Relaxed structures: Ti3Cu on amorphous HfO2

The learned potential PET-MAD made the oxide and the electrode by melting and quenching. DFT then relaxed the atoms toward forces of 0.1 eV/Å.

A periodic stack of oxide and electrode (Cu19Hf42O84Ti56), relaxed in r2SCAN:
201
Lattice="10.5 0 0 0 10.5 0 0 0 25.6633" pbc="T T T"
Hf 6.141 4.067 0.053
Hf 7.264 7.15 0.068
Hf 1.403 1.315 0.25
Hf 7.855 1.198 0.638
O 9.863 1.849 0.684
O 7.831 5.231 0.743
Hf 0.094 8.432 0.841
O 5.783 2.222 0.921
O 1.381 9.981 1.191
O 6.488 10.342 1.338
O 10.402 4.378 1.471
O 4.113 9.395 1.655
O 9.133 9.652 1.679
O 2.368 5.196 1.844
O 6.981 7.391 2.026
O 1.477 7.562 2.046
O 5.755 4.613 2.051
O 1.459 2.055 2.166
O 7.936 2.601 2.191
O 9.633 6.982 2.311
Hf 9.924 2.8 2.641
Hf 7.464 5.437 2.805
O 4.119 1.203 2.945
Hf 5.615 2.746 2.925
Hf 0.697 5.658 2.868
Hf 2.488 9.105 2.863
Hf 8.486 8.442 3.125
Hf 5.534 10.156 3.143
O 9.174 4.636 3.59
Hf 2.451 2.045 3.882
O 1.613 0.08 4
O 6.483 1.276 4.006
O 1.127 3.724 3.974
O 9.413 1.571 4.215
O 4.074 3.337 4.192
O 4.176 9.154 4.204
O 7.008 9.243 4.252
O 6.8 4.012 4.501
O 7.769 6.756 4.459
O 2.126 7.805 4.551
O 9.803 8.872 4.691
O 0.322 5.841 5.135
O 4.761 6.055 5.122
Hf 10.489 0.279 5.279
Hf 7.723 2.175 5.45
Hf 4.007 7.729 5.599
Hf 8.727 5.442 5.661
O 1.333 1.849 5.849
Hf 4.927 4.215 5.835
O 9.372 3.492 5.997
Hf 0.97 3.963 6.068
Hf 0.74 7.671 6.086
O 8.329 0.169 6.208
Hf 7.701 8.719 6.173
O 5.837 2.394 6.347
O 2.956 3.943 6.501
O 9.173 7.295 6.635
O 5.702 8.461 6.592
O 0.661 9.716 6.93
O 2.609 7.45 7.007
Ti 0.95 1.204 7.97
Ti 9.107 3.369 8.002
Ti 8.432 0.783 8.158
Ti 6.286 2.586 8.154
Cu 7.327 5.034 8.245
Ti 2.958 3.305 8.356
Ti 9.438 6.604 8.511
Ti 5.635 8.734 8.491
Cu 4.351 0.669 8.618
Cu 4.971 4.816 8.669
Cu 0.785 4.932 8.667
Ti 2.223 7.079 8.822
Ti 0.316 9.086 8.798
Cu 7.978 9.01 9.2
Cu 4.511 6.838 9.903
Cu 3.525 9.255 9.884
Cu 4.664 2.545 10.154
Ti 0.508 3.031 10.169
Ti 6.339 0.469 10.295
Ti 2.423 1.095 10.321
Ti 6.99 6.687 10.257
Ti 9.95 0.446 10.444
Ti 7.972 2.597 10.404
Cu 6.16 4.394 10.731
Ti 3.274 4.704 10.706
Ti 9.439 7.92 10.899
Ti 9.051 5.083 10.977
Ti 0.991 6.002 11.093
Ti 1.394 9.12 11.254
Ti 5.569 8.685 11.418
Cu 3.219 7.506 11.82
Cu 7.974 9.821 11.861
Ti 5.429 2.589 12.528
Ti 2.749 2.778 12.587
Ti 4.996 5.887 12.636
Ti 3.454 10.466 12.635
Ti 8.446 1.806 12.843
Ti 0.848 0.814 12.861
Ti 0.162 3.752 12.883
Ti 7.392 7.394 13.123
Cu 9.954 9.111 13.146
Cu 6.103 0.128 13.247
Ti 7.403 4.428 13.158
Ti 10.118 6.502 13.194
Cu 2.333 5.532 13.253
Ti 1.916 8.245 13.857
Ti 4.939 8.532 14.287
Ti 8.179 10.055 14.662
Ti 4.053 3.957 14.757
Ti 6.73 2.298 14.909
Ti 4.227 1.249 15.009
Ti 1.554 2.344 14.983
Ti 5.896 5.907 15.014
Ti 9.17 4.907 15.097
Cu 0.266 10.208 15.211
Cu 3.298 6.706 15.386
Ti 9.308 2.077 15.518
Ti 10.323 7.68 15.541
Ti 1.192 5.149 15.65
Ti 7.699 7.514 15.843
Ti 2.747 9.936 15.972
Ti 6.35 9.72 16.443
Ti 7.417 4.311 16.751
Cu 5.305 2.856 16.998
Cu 4.252 4.988 16.992
Cu 0.704 0.961 17.158
Ti 4.679 7.727 17.235
Ti 2.794 2.528 17.437
Ti 1.783 7.965 17.45
Ti 9.221 9.437 17.412
Ti 7.336 1.474 17.575
Ti 10.44 3.377 17.675
Ti 9.842 6.084 17.705
Ti 4.461 0.193 17.832
Ti 2.13 5.169 18.262
O 7.87 5.434 18.278
Hf 7.168 7.282 19.029
O 5.081 7.196 19.053
O 8.805 8.486 19.122
O 3.336 1.683 19.21
O 1.714 8.483 19.317
Hf 1.931 0.053 19.42
O 9.397 3.584 19.387
O 7.323 1.695 19.548
O 10.306 10.322 19.454
Hf 7.329 3.897 19.716
O 10.153 6.406 19.832
O 4.085 9.996 19.953
Hf 8.301 10.44 20.175
O 5.338 3.29 20.297
O 2.343 5.252 20.259
O 6.669 8.92 20.297
Hf 5.383 1.225 20.379
Hf 10.457 8.344 20.411
Hf 0.237 4.557 20.465
Hf 3.269 3.32 20.569
O 7.113 5.837 20.598
Hf 4.772 8.288 20.765
O 1.281 2.76 21.062
O 1.394 10.298 21.5
O 9.161 1.284 21.553
O 7.792 3.679 21.719
O 8.988 9.178 21.732
O 6.825 0.584 21.8
O 3.954 1.705 21.857
O 3.166 7.964 22.092
O 5.021 6.347 22.169
O 0.705 7.699 22.203
Hf 0.396 1.511 22.338
Hf 2.488 5.935 22.263
O 0.588 5.264 22.413
O 3.275 4.091 22.526
O 5.469 8.94 22.543
Hf 6.897 5.42 22.589
Hf 7.374 9.375 23.034
Hf 7.747 2.115 23.081
O 7.744 7.316 23.101
Hf 1.858 9.212 23.245
O 9.747 2.655 23.549
O 6.026 3.593 23.498
Hf 9.96 6.78 23.642
Hf 4.252 2.515 23.729
O 8.648 5.163 23.846
Hf 4.659 7.545 23.829
O 1.075 0.488 23.998
O 5.651 1.076 24.147
O 2.977 6.362 24.235
O 8.136 0.309 24.31
O 3.527 9.202 24.442
O 0.766 8.292 24.602
O 5.893 6.019 24.712
O 6.096 8.68 24.95
O 7.798 2.894 25.104
O 1.326 3.245 25.095
O 0.404 5.703 25.053
Hf 9.737 3.938 25.166
O 3.344 1.319 25.28
O 4.094 3.965 25.272
O 9.025 7.78 25.268
Hf 2.33 4.919 25.61
Hf 4.8 10.383 25.595

A periodic stack of oxide and electrode (Cu19Hf42O84Ti56), relaxed in r2SCAN:
201
Lattice="10.5 0 0 0 10.5 0 0 0 25.1017" pbc="T T T"
O 9.382 0.185 0.027
O 6.762 0.896 0.042
Hf 2.653 1.872 0.192
O 4.3 6.045 0.625
Hf 6.476 2.893 0.701
O 8.433 3.532 0.708
Hf 5.19 10.355 0.818
O 10.02 5.552 0.981
O 1.419 8.456 1.019
O 1.976 5.864 1.134
Hf 5.976 6.998 1.145
O 4.14 8.563 1.101
O 6.84 9.008 1.178
O 9.525 8.326 1.343
O 4.668 1.878 1.384
Hf 0.174 10.108 1.474
Hf 10.402 3.71 1.744
O 2.422 0.418 1.794
O 2.005 3.092 1.855
O 7.623 6.093 1.898
Hf 3.425 4.665 2.122
O 5.557 4.17 2.231
Hf 0.465 6.912 2.204
O 10.447 1.629 2.271
O 7.142 2.097 2.801
O 5.124 10.311 2.801
Hf 8.03 8.385 2.854
O 8.933 10.222 2.86
O 5.917 7.606 3.086
Hf 3.206 9.337 3.101
O 0.786 4.955 3.271
O 2.061 7.622 3.338
Hf 1.974 1.657 3.428
O 9.112 3.698 3.468
Hf 7.225 4.554 3.456
Hf 5.253 1.765 3.625
O 9.572 7.298 3.713
Hf 8.953 1.537 3.778
O 3.54 3.074 3.762
O 3.689 5.646 3.806
O 1.192 10.11 3.796
O 3.49 0.636 4.341
O 0.541 2.185 4.681
O 7.278 6.072 4.652
O 6.004 3.558 4.803
O 3.922 8.538 4.85
O 7.54 8.808 4.762
Hf 0.279 4.108 5.141
Hf 2.613 6.945 5.185
Hf 5.85 7.593 5.18
O 6.179 0.88 5.293
O 9.273 0.572 5.538
Hf 4.15 4.271 5.473
Hf 9.024 7.171 5.711
O 0.821 7.835 5.74
O 2.006 5.015 5.789
Hf 0.539 9.864 5.825
O 9.524 5.284 6.048
O 4.5 6.26 6.107
O 4.259 2.362 6.281
Hf 4.288 0.259 6.367
Hf 7.454 10.091 6.537
O 9.3 8.967 6.65
O 2.312 10.348 6.618
Ti 6.538 2.434 6.731
O 7.258 7.316 6.733
O 5.536 9.134 6.769
Ti 9.289 1.766 7.227
Ti 9.169 4.5 7.843
Cu 1.375 7.574 7.829
Ti 1.845 4.994 7.897
Ti 3.841 2.99 8.085
Ti 4.274 5.864 8.091
Cu 0.976 2.755 8.173
Cu 6.377 4.411 8.215
Ti 2.229 0.424 8.508
Ti 7.44 6.708 8.477
Ti 9.483 9.025 8.579
Ti 5.455 9 8.891
Cu 7.781 2.701 9.276
Ti 7.745 0.221 9.362
Cu 10.385 0.908 9.409
Ti 5.011 1.09 9.43
Ti 10.095 6.577 9.707
Cu 1.106 9.136 9.811
Ti 2.783 7.442 9.89
Cu 5.553 6.418 10.102
Ti 10.444 3.515 10.387
Ti 5.362 3.793 10.392
Ti 8.069 4.986 10.472
Ti 3.106 4.987 10.577
Ti 2.818 2.363 10.659
Ti 7.656 7.985 10.673
Ti 3.253 10.038 11.07
Cu 9.033 1.524 11.364
Ti 9.697 9.498 11.4
Cu 1.007 0.748 11.558
Ti 6.576 10.226 11.598
Cu 0.948 5.747 11.709
Ti 7.124 2.941 11.924
Ti 4.819 8.034 11.958
Cu 9.349 6.853 12.306
Ti 4.97 1.175 12.481
Ti 6.41 5.659 12.496
Ti 1.572 8.137 12.465
Cu 1.657 3.722 12.659
Ti 4.446 3.666 13.023
Ti 9.206 4.502 13.007
Cu 2.698 1.495 13.203
Cu 7.477 8.137 13.227
Cu 8.601 0.062 13.332
Ti 3.265 6.161 13.311
Ti 10.277 2.152 13.563
Ti 3.83 9.505 14.059
Ti 1.072 10.356 14.073
Ti 7.47 2.246 14.325
Ti 9.761 8.334 14.315
Ti 0.8 5.614 14.605
Ti 5.504 7.163 14.656
Ti 6.435 9.851 14.712
Cu 6.757 4.495 14.753
Ti 4.913 1.789 15.25
Ti 2.256 2.968 15.165
Ti 8.405 6.232 15.196
Ti 2.021 8.125 15.195
Ti 4.368 4.564 15.53
Ti 8.786 0.667 15.724
Ti 9.598 3.712 15.706
Cu 0.52 1.629 16.257
Ti 2.766 0.307 16.435
Cu 3.451 6.577 16.407
Cu 0.28 9.686 16.61
Ti 7.859 8.529 16.767
Ti 10.461 7.206 16.889
Ti 5.016 8.618 16.971
Ti 6.844 3.23 17.051
Ti 6.022 5.923 17.116
Ti 1.76 4.728 17.183
Ti 6.49 0.506 17.286
Ti 4.095 2.75 17.634
O 3.053 0.992 18.249
O 0.892 6.165 18.229
O 6.536 7.586 18.233
Ti 9.111 0.183 18.27
O 7.166 4.625 18.428
O 5.226 9.923 18.623
Hf 1.156 1.905 18.734
Hf 8.132 6.328 19.06
O 1.885 3.769 19.229
O 9.804 1.708 19.468
Hf 6.907 9.201 19.63
O 4.349 2.646 19.738
Hf 4.153 0.527 19.961
Hf 5.868 4.085 20.003
Hf 1.283 5.85 20.137
O 9.619 5.329 20.166
O 8.803 10.033 20.202
O 3.16 6.378 20.443
O 2.086 1.302 20.55
O 6.59 5.872 20.575
O 8.22 7.705 20.649
Hf 8.303 1.433 20.848
O 6.317 0.513 20.944
O 7.43 3.266 20.978
O 3.223 9.52 21.031
O 5.603 8.282 21.103
Hf 2.865 3.056 21.195
O 0.735 7.477 21.151
Hf 9.873 8.811 21.427
O 1.355 4.417 21.693
O 4.487 4.17 21.818
Hf 9.041 4.421 21.802
Hf 3.768 7.665 21.763
O 4.125 1.281 21.961
O 9.693 2.575 22.116
Hf 6.93 7.205 22.292
O 0.4 10.386 22.306
Hf 2.499 0.083 22.688
O 8.138 0.723 22.873
O 7.659 5.372 22.876
Hf 5.898 0.944 23.016
O 8.733 8.405 22.988
O 2.033 2.328 23.077
O 5.097 6.682 23.063
O 2.834 8.656 23.406
O 10.007 5.092 23.526
O 2.675 5.982 23.534
Hf 10.195 1.317 23.647
Hf 1.41 4.408 23.704
Hf 4.75 4.766 23.75
O 6.06 9.503 23.661
O 5.762 2.835 23.838
O 3.969 0.565 24.328
Hf 7.883 9.422 24.541
O 1.323 0.426 24.63
O 7.323 7.275 24.608
O 3.276 3.788 24.82
O 0.478 2.931 24.926
Hf 8.359 5.468 24.908
O 6.356 4.894 25.04
Hf 2.817 7.413 25.091

A periodic stack of oxide and electrode (Cu19Hf42O84Ti56), relaxed in r2SCAN:
201
Lattice="10.5 0 0 0 10.5 0 0 0 25.1086" pbc="T T T"
O 2.861 1.403 0
O 2.858 4.465 0.005
O 5.484 4.019 0.13
O 4.492 9.497 0.183
O 9.606 0.299 0.342
O 9.367 7.831 0.462
O 7.191 9.316 0.484
Hf 1.236 0.303 0.593
Hf 7.719 3.779 0.587
O 7.8 5.767 0.578
Hf 4.335 5.71 0.725
O 2.891 7.245 0.829
O 9.586 2.851 0.9
Hf 0.759 7.299 1.113
O 5.524 1.498 1.167
Hf 3.745 2.801 1.227
Hf 7.492 7.632 1.492
O 1.63 3.226 1.741
O 5.475 7.232 1.702
O 2.278 9.666 1.951
Hf 4.021 8.722 2.19
Hf 9.247 1.393 2.262
O 7.512 2.916 2.413
O 4.231 4.6 2.361
O 0.13 5.766 2.454
O 0.513 0.601 2.551
O 0.244 8.204 2.824
O 4.029 2.218 3.113
O 7.75 0.398 3.17
Hf 5.946 1.48 3.231
O 8.215 8.228 3.216
O 5.018 10.086 3.176
Hf 0.901 4.09 3.456
O 9.805 2.835 3.575
O 7.777 5.777 3.843
Hf 1.157 9.625 3.936
O 3.213 8.264 3.986
O 2.358 5.412 4.15
Hf 9.676 6.899 4.108
Hf 3.967 4.015 4.33
O 6.063 3.232 4.384
Hf 8.135 3.779 4.365
O 2.134 3.006 4.626
O 2.588 0.187 4.873
Hf 7.876 9.681 4.861
O 9.967 4.944 4.999
O 9.917 10.22 4.987
O 6.024 0.685 5.236
O 4.683 5.796 5.218
O 6.17 8.48 5.152
O 0.869 7.715 5.263
Hf 4.446 9.743 5.267
Hf 6.562 6.502 5.407
Hf 2.731 6.746 5.647
O 8.3 2.211 5.707
O 8.668 7.744 5.731
Hf 2.428 1.747 6.205
O 4.224 2.98 6.182
O 7.183 4.581 6.176
Hf 6.341 2.527 6.527
O 3.807 8.249 6.464
O 0.514 2.43 6.714
Ti 10.183 4.282 6.905
O 7.892 10.073 6.944
Hf 9.58 0.927 7.04
O 3.899 0.275 7.058
Ti 0.13 7.676 7.212
Ti 7.949 8.12 7.677
Ti 3.919 4.001 7.931
Cu 1.588 5.509 7.852
Ti 7.239 5.166 8.056
Ti 3.377 9.007 8.188
Cu 5.639 7.322 8.47
Ti 7.063 0.494 8.643
Ti 1.304 2.824 8.688
Cu 8.554 2.982 8.722
Cu 1.163 10.3 8.691
Ti 3.738 1.278 8.819
Cu 3.43 6.411 8.975
Ti 9.773 5.844 9.163
Ti 5.914 2.966 9.451
Ti 9.688 8.731 9.634
Cu 9.703 0.994 9.778
Ti 1.435 7.579 9.945
Cu 5.32 9.337 9.992
Ti 5.407 5.461 10.187
Ti 7.445 7.498 10.422
Cu 2.853 9.69 10.544
Ti 3.548 3.327 10.588
Cu 7.797 4.674 10.65
Ti 10.124 3.4 10.817
Ti 7.708 10.159 10.873
Ti 1.573 1.373 10.968
Cu 7.786 2.197 10.979
Ti 1.858 5.213 11.095
Ti 4.684 0.912 11.367
Ti 4.066 7.415 11.423
Ti 9.913 6.209 11.686
Cu 0.615 9.597 11.736
Ti 5.867 3.471 12.369
Ti 9.481 1.19 12.705
Cu 4.077 5.263 12.656
Ti 7.176 6.263 12.671
Ti 8.979 8.584 12.695
Cu 6.836 1.051 12.858
Cu 2.928 2.904 12.952
Cu 8.448 3.783 12.971
Ti 1.598 7.469 12.953
Ti 6.16 9.018 12.983
Ti 3.285 9.481 13.106
Ti 0.568 3.704 13.366
Ti 1.419 0.86 13.702
Ti 4.469 1.022 14.156
Ti 4.333 7.533 14.441
Ti 10.194 6.526 14.483
Ti 2.482 5.339 14.631
Ti 5.983 5.317 14.65
Ti 8.175 10.41 14.835
Ti 6.814 2.556 14.944
Ti 4.275 3.514 14.964
Ti 7.641 7.624 14.98
Ti 0.173 9.118 15.025
Cu 9.666 2.285 15.153
Ti 8.536 4.657 15.366
Ti 1.866 2.431 15.8
Ti 5.694 9.635 15.815
Ti 2.71 10.168 15.937
Cu 0.488 4.488 15.97
Ti 1.929 7.37 16.252
Ti 4.221 5.96 16.677
Ti 4.852 1.639 16.904
Ti 10.412 0.584 16.987
Cu 6.282 7.24 17.032
Ti 8.607 9.038 17.138
O 1.949 1.065 17.248
Ti 9.701 6.354 17.244
Ti 7.707 1.482 17.281
Ti 6.573 4.092 17.259
Ti 9.614 3.477 17.833
Ti 4.068 8.618 17.956
O 1.094 6.751 18.097
Cu 6.352 9.886 18.197
Hf 1.933 4.912 18.257
O 3.899 5.217 18.504
O 4.015 2.148 18.619
Hf 0.91 8.808 18.587
O 9.317 7.762 18.684
O 1.048 3.128 19.02
O 0.319 0.309 19.271
O 7.878 1.91 19.342
O 6.425 4.264 19.326
Hf 2.243 1.357 19.389
Hf 5.442 6.186 19.378
O 2.772 9.768 19.407
Hf 8.775 0.162 19.643
O 9.364 4.398 19.613
Hf 5.779 1.977 19.696
O 4.627 8.029 19.814
O 6.04 0.065 20.341
O 1.848 5.146 20.493
O 0.592 8.207 20.585
O 7.156 6.488 20.69
Hf 9.138 7.415 20.661
O 3.773 1.248 20.945
Hf 7.79 4.297 20.924
Hf 4.363 9.732 20.911
Hf 0.365 3.733 21.002
O 8.437 9.157 20.972
O 1.45 2.005 21.297
O 4.612 5.778 21.333
O 6.419 2.841 21.471
O 9.178 2.734 21.786
O 9.348 5.567 21.815
Hf 2.789 5.401 22.206
Hf 0.929 8.959 22.378
Hf 6.006 6.846 22.472
O 5 8.672 22.575
O 2.753 9.993 22.626
O 3.726 3.535 22.696
O 2.243 7.294 22.724
Hf 2.806 1.681 22.817
O 1.199 4.267 22.858
O 6.91 4.969 22.912
O 9.911 7.791 22.946
O 10.128 10.421 22.887
Hf 5.653 3.278 23.227
O 7.626 0.205 23.429
O 4.869 1.347 23.413
Hf 9.191 1.755 23.544
O 7.543 7.541 23.558
Hf 9.05 6.047 23.831
O 4.57 6.541 23.941
Hf 3.466 8.363 24.005
O 0.757 1.958 24.059
O 9.211 4.029 24.095
Hf 8.789 9.232 24.081
O 7.256 2.354 24.34
Hf 5.997 0.327 24.74
O 1.369 9.012 24.671
O 0.36 5.863 24.86
Hf 0.798 3.855 24.954

A periodic stack of oxide and electrode (Cu19Hf42O84Ti56), relaxed in r2SCAN:
201
Lattice="10.5 0 0 0 10.5 0 0 0 25.228" pbc="T T T"
Hf 5.589 2.218 0.109
Hf 8.909 9.339 0.104
Hf 5.701 7.039 0.303
O 1.822 0.386 0.419
O 4.421 0.635 0.742
O 7.066 8.878 0.733
O 1.588 5.459 0.861
O 2.218 8.056 0.864
O 10.065 7.874 0.956
O 2.259 2.921 1.201
O 4.56 8.692 1.216
O 7.178 5.907 1.266
O 6.984 1.389 1.388
O 4.848 3.506 1.487
O 9.527 4.933 1.536
O 10.404 2.318 1.817
O 4.348 6.197 1.787
O 9.481 10.212 1.858
Hf 5.874 10.124 2.093
Hf 0.855 4.195 2.229
Hf 2.723 1.12 2.277
Hf 8.607 1.522 2.656
Hf 3.447 7.701 2.707
Hf 0.014 8.614 2.818
Hf 8.176 5.481 3.122
O 1.608 10.051 3.053
Hf 4.656 4.595 3.19
O 4.431 0.649 3.272
O 8.302 3.395 3.385
O 1.508 7.329 3.437
O 8.975 7.36 3.509
O 5.108 8.733 3.498
O 7.377 0.158 3.65
O 2.554 4.478 3.611
O 6.286 5.464 3.797
O 0.07 4.931 3.899
O 2.03 1.918 4.037
O 9.756 1.488 4.479
O 3.767 6.611 4.489
O 9.973 9.401 4.732
O 4.663 3.303 4.822
Hf 1.767 5.912 4.998
Hf 1.029 0.268 5.054
Hf 4.749 9.958 5.062
Hf 9.606 3.535 5.225
O 8.575 5.443 5.276
O 2.831 9.934 5.544
Hf 2.75 3.074 5.633
Hf 9.093 7.596 5.61
Hf 8.232 0.453 5.655
O 6.131 0.616 5.981
O 7.888 2.533 6.004
O 0.968 4.077 6.018
O 0.422 6.964 6.084
O 5.569 8.435 6.058
Hf 5.021 6.53 6.286
O 1.582 1.539 6.542
O 3.22 5.154 6.476
Hf 5.871 2.722 6.552
O 6.08 4.805 6.718
O 8.124 9.16 6.736
O 3.942 2.079 7.008
Ti 7.948 5.292 7.075
Ti 3.04 0.261 7.488
Ti 6.221 9.771 7.671
Ti 8.61 2.608 7.952
Ti 0.233 4.086 7.997
Ti 0.156 6.653 8.086
Ti 0.598 1.402 8.25
Ti 3.07 5.57 8.427
Ti 8.02 7.59 8.351
Cu 3.414 8.399 8.428
Ti 8.979 10.185 8.434
Cu 0.843 9.152 8.482
Ti 5.979 4.642 8.943
Cu 5.437 7.247 8.935
Ti 4.177 2.4 9.023
Ti 6.755 1.541 9.617
Ti 8.812 5.06 9.791
Ti 4.8 10.235 9.858
Cu 2.022 2.828 9.977
Cu 1.872 7.43 9.965
Ti 2.327 10.444 10.086
Ti 7.334 9.372 10.37
Ti 9.502 2.231 10.542
Ti 0.84 4.912 10.572
Ti 9.769 7.722 10.573
Cu 10.366 10.285 10.566
Ti 4.018 4.887 10.913
Ti 6.923 6.613 11.082
Ti 4.194 7.772 11.12
Ti 6.89 3.657 11.379
Ti 4.528 1.889 11.783
Ti 1.365 1.631 12.084
Cu 1.49 9.01 12.083
Cu 3.692 10.109 12.342
Ti 7.4 1.168 12.445
Ti 1.889 6.468 12.364
Ti 9.47 5.892 12.541
Cu 8.419 8.534 12.638
Ti 2.353 3.851 12.928
Ti 5.912 8.94 12.938
Ti 9.662 3.167 13.027
Ti 9.87 10.495 13.024
Ti 5.198 6.151 13.062
Cu 5.045 3.607 13.502
Cu 7.398 4.663 13.501
Ti 3.288 7.987 14.001
Ti 2.091 0.078 14.181
Cu 5.186 0.593 14.237
Ti 0.205 8.095 14.229
Ti 7.825 7.039 14.595
Ti 0.703 5.508 14.72
Cu 1.222 3.038 15.024
Ti 6.836 2.523 15.068
Ti 3.474 5.413 15.061
Ti 7.81 10.037 15.102
Cu 5.494 7.648 15.204
Ti 9.63 1.66 15.353
Cu 6.049 5.045 15.431
Ti 3.747 2.397 15.462
Ti 8.953 4.302 15.586
Cu 0.151 9.964 15.882
Ti 3.735 9.598 16.156
Cu 1.807 1.146 16.474
Ti 9.416 7.785 16.637
Cu 5.792 0.992 16.744
Ti 1.805 7.21 16.683
Ti 2.456 4.344 17.123
Ti 6.762 8.566 17.194
Cu 0.051 5.255 17.309
Ti 7.58 5.905 17.274
Ti 4.563 6.813 17.391
Ti 5.236 3.948 17.535
Ti 8.767 0.233 17.615
Ti 7.981 2.719 17.678
Ti 0.209 2.78 17.736
O 2.968 8.483 17.793
O 0.281 7.91 18.106
Hf 1.12 9.741 18.445
Hf 3.163 1.721 18.682
O 4.949 0.647 18.831
O 3.602 3.733 18.875
O 7.624 1.016 19.096
O 1.194 1.73 19.146
O 6.654 3.589 19.181
O 8.337 5.708 19.16
Hf 4.411 9.178 19.185
O 9.425 3.028 19.412
O 6.503 8.957 19.403
O 9.899 10.406 19.461
O 4.549 7.015 19.589
Hf 6.713 6.972 19.663
O 2.681 10.285 19.733
Hf 10.487 6.766 19.783
Hf 3.338 5.407 19.966
Hf 5.995 1.873 20.097
O 1.1 8.346 20.544
Hf 8.099 9.895 20.471
Hf 8.223 4.216 20.553
O 8.765 7.893 20.578
Hf 10.489 1.752 20.772
O 1.532 5.765 20.809
O 4.069 1.992 20.867
O 6.425 0.364 21.28
O 4.257 9.023 21.335
O 1.558 3.167 21.354
O 9.617 5.668 21.418
O 6.956 5.768 21.477
O 4.31 4.801 21.593
Hf 2.282 9.411 21.711
O 8.954 0.758 21.786
O 6.88 3.072 21.808
O 1.37 0.705 22.01
O 9.541 3.223 22.052
Hf 0.678 4.66 22.393
O 7.274 8.74 22.419
Hf 2.94 2.07 22.452
Hf 8.491 7.123 22.568
Hf 5.573 9.802 22.755
Hf 5.787 4.737 22.88
O 3.628 0.215 23.236
Hf 8.201 1.972 23.278
O 1.992 5.652 23.624
O 1.967 8.532 23.57
O 9.696 8.251 23.742
O 6.515 0.906 23.898
O 4.239 3.017 23.86
O 1.569 3.094 23.923
O 9.866 5.727 23.939
O 7.156 6.282 23.961
O 4.919 8.419 24.083
O 6.895 3.593 24.382
O 9.467 0.606 24.458
O 4.684 5.556 24.468
O 9.319 3.077 24.658
Hf 0.926 7.149 24.744
Hf 2.982 4.425 24.975
Hf 3.253 9.464 24.974
Hf 8.433 4.905 25.112
Hf 0.459 1.846 25.181
